Relaxed structures: Pm-3m LaZn(100) on I41md NbAs(001)

4 cells of LaZn(100) on 5 of NbAs(001), with [001] along [2-10]; the film is strained by +3.3% and +3.3% in the plane and −4.7% along its normal. The learned potential PET-MAD placed the film on the substrate, for up to three pairs of terminations. DFT then relaxed up to 6 Å on each side of the interface, with the rest of the substrate held and the rest of the film rigid, and the same atoms of each slab alone.

The interface (20 As, 16 La, 20 Nb and 16 Zn atoms), relaxed in r2SCAN+rVV10:
72
Lattice="3.4535 6.9071 0 -6.9071 3.4535 0 0 0 38.4" pbc="T T F"
As -1.729 1.72 7.59
As -5.183 5.173 7.59
As -1.729 5.173 7.59
As 1.724 5.173 7.59
As -1.729 8.627 7.59
Nb -3.453 3.447 8.514
Nb 0 3.447 8.514
Nb -3.453 6.901 8.514
Nb 0 6.901 8.514
Nb -3.453 10.354 8.514
As 0.001 1.72 10.513
As -3.453 5.173 10.513
As 0.001 5.173 10.513
As -3.453 8.627 10.513
As 0.001 8.627 10.513
Nb -5.179 3.448 11.486
Nb -1.725 3.448 11.486
Nb -5.179 6.902 11.486
Nb -1.725 6.902 11.486
Nb 1.728 6.902 11.486
As -3.455 3.447 13.436
As -0.001 3.436 13.437
As -3.449 6.917 13.437
As 0.005 6.905 13.436
As -3.452 10.356 13.454
Nb -1.735 1.706 14.424
Nb -5.179 5.18 14.415
Nb -1.725 5.176 14.372
Nb 1.729 5.172 14.415
Nb -1.715 8.646 14.424
As -1.761 3.507 16.333
As -1.688 6.846 16.333
As -5.149 3.508 16.44
As 1.7 6.845 16.439
As -5.178 6.903 16.392
Nb -0.076 1.734 17.195
Nb -3.372 8.619 17.195
Nb 0.003 8.63 17.212
Nb -0.004 5.108 17.414
Nb -3.445 5.246 17.414
Zn -1.975 3.382 18.956
Zn -1.473 6.974 18.956
Zn 0.971 2.446 19.402
Zn -4.413 7.909 19.406
La -5.098 3.009 19.82
La 1.651 7.347 19.819
La -0.144 4.65 20.971
La -3.3 5.703 20.972
Zn -2.529 2.825 21.937
Zn -0.916 7.532 21.936
Zn 0.494 1.686 22.008
Zn -3.938 8.669 22.008
La 0.003 4.315 24.154
La -3.451 6.041 24.154
La 1.729 7.768 24.154
La -1.724 9.495 24.154
Zn -2.588 3.451 25.934
Zn -6.041 5.178 25.934
Zn -0.861 6.905 25.934
Zn -4.314 8.632 25.934
La -0.003 4.31 27.652
La -3.457 6.037 27.652
La 1.724 7.763 27.652
La -1.73 9.49 27.652
Zn -2.582 3.446 29.429
Zn -6.035 5.173 29.429
Zn -0.855 6.9 29.429
Zn -4.309 8.627 29.429
La 0.009 4.305 30.969
La -3.445 6.032 30.969
La 1.736 7.759 30.969
La -1.718 9.485 30.969

The strained slab of Pm-3m LaZn(100) alone (16 La and 16 Zn atoms), relaxed in r2SCAN+rVV10:
32
Lattice="3.4535 6.9071 0 -6.9071 3.4535 0 0 0 25.6" pbc="T T F"
Zn 0.638 2.424 6.614
Zn -1.887 3.687 6.618
Zn 1.896 4.941 6.613
Zn -0.629 6.202 6.617
La -1.72 9.492 7.769
La 1.733 7.766 8.144
La -3.449 6.041 8.153
La 0.01 4.311 8.758
Zn -2.915 3.337 9.914
Zn -5.931 4.841 9.911
Zn -0.964 7.236 9.917
Zn -3.979 8.748 9.914
La -1.722 0.865 11.949
La -5.176 2.591 11.949
La 0.004 4.318 11.949
La -3.449 6.045 11.949
Zn -2.586 3.455 13.729
Zn -6.039 5.182 13.729
Zn -0.859 6.908 13.729
Zn -4.312 8.635 13.729
La -0.001 4.314 15.447
La -3.455 6.04 15.447
La 1.725 7.767 15.447
La -1.728 9.494 15.447
Zn -2.58 3.45 17.225
Zn -6.034 5.177 17.225
Zn -0.853 6.903 17.225
Zn -4.307 8.63 17.225
La 0.011 4.309 18.765
La -3.443 6.035 18.765
La 1.737 7.762 18.765
La -1.716 9.489 18.765

The interface (20 As, 16 La, 20 Nb and 16 Zn atoms), relaxed in r2SCAN+rVV10:
72
Lattice="3.4535 6.9071 0 -6.9071 3.4535 0 0 0 38.4" pbc="T T F"
As -1.729 1.72 7.121
As -5.183 5.173 7.121
As -1.729 5.173 7.121
As 1.724 5.173 7.121
As -1.729 8.627 7.121
Nb -3.453 3.447 8.045
Nb 0 3.447 8.045
Nb -3.453 6.901 8.045
Nb 0 6.901 8.045
Nb -3.453 10.354 8.045
As 0.001 1.72 10.044
As -3.453 5.173 10.044
As 0.001 5.173 10.044
As -3.453 8.627 10.044
As 0.001 8.627 10.044
Nb -5.179 3.448 11.017
Nb -1.725 3.448 11.017
Nb -5.179 6.902 11.017
Nb -1.725 6.902 11.017
Nb 1.728 6.902 11.017
As -3.452 3.446 12.971
As 0.001 3.447 12.972
As -3.449 6.906 12.977
As 0.001 6.899 12.971
As -3.456 10.348 12.977
Nb -1.731 1.714 13.95
Nb -1.722 5.179 13.949
Nb -5.179 5.174 13.953
Nb 1.724 5.164 13.955
Nb -1.723 8.636 13.952
As -5.208 3.448 15.935
As -1.725 3.445 15.905
As -5.152 6.899 15.94
As -1.73 6.918 15.935
As 1.729 6.879 15.942
Nb -3.462 1.733 16.72
Nb -0.006 1.692 16.745
Nb -3.447 5.197 16.742
Nb 0.006 5.158 16.721
Nb -3.45 8.625 16.843
La -1.197 0.853 19.049
La -4.513 2.854 19.035
La 1.088 3.99 19.049
La -2.249 5.992 19.041
Zn -3.435 8.608 20.674
Zn -1.699 3.418 21.046
Zn -5.21 5.132 21.037
Zn 0.001 6.848 21.037
La -0.853 0.744 22.683
La -4.315 2.54 22.704
La 0.872 4.278 22.71
La -2.608 6.073 22.674
Zn -1.726 3.407 24.534
Zn -5.18 5.134 24.534
Zn 0 6.861 24.534
Zn -3.453 8.588 24.534
La -0.863 0.817 26.314
La -4.316 2.544 26.314
La 0.864 4.271 26.314
La -2.59 5.998 26.314
Zn -1.72 3.409 28.08
Zn -5.173 5.136 28.08
Zn 0.007 6.863 28.08
Zn -3.447 8.59 28.08
La -0.863 0.809 29.878
La -4.316 2.536 29.878
La 0.864 4.263 29.878
La -2.589 5.99 29.878
Zn -1.723 3.4 31.408
Zn -5.177 5.126 31.408
Zn 0.004 6.853 31.408
Zn -3.45 8.58 31.408

The strained slab of Pm-3m LaZn(100) alone (16 La and 16 Zn atoms), relaxed in r2SCAN+rVV10:
32
Lattice="3.4535 6.9071 0 -6.9071 3.4535 0 0 0 25.6" pbc="T T F"
La -0.87 0.831 6.811
La -4.324 2.558 6.816
La 0.855 4.284 6.817
La -2.598 6.012 6.822
Zn -1.735 3.418 8.197
Zn -5.191 5.147 8.197
Zn -0.005 6.876 8.197
Zn -3.463 8.605 8.197
La -0.873 0.834 9.982
La -4.328 2.56 9.979
La 0.856 4.285 9.978
La -2.597 6.012 9.975
Zn -1.736 3.423 11.88
Zn -5.189 5.15 11.88
Zn -0.009 6.876 11.88
Zn -3.463 8.603 11.88
La -0.873 0.833 13.661
La -4.326 2.559 13.661
La 0.854 4.286 13.661
La -2.599 6.013 13.661
Zn -1.729 3.425 15.427
Zn -5.183 5.152 15.427
Zn -0.003 6.878 15.427
Zn -3.456 8.605 15.427
La -0.872 0.825 17.225
La -4.326 2.552 17.225
La 0.854 4.278 17.225
La -2.599 6.005 17.225
Zn -1.733 3.415 18.754
Zn -5.186 5.142 18.754
Zn -0.006 6.869 18.754
Zn -3.46 8.595 18.754
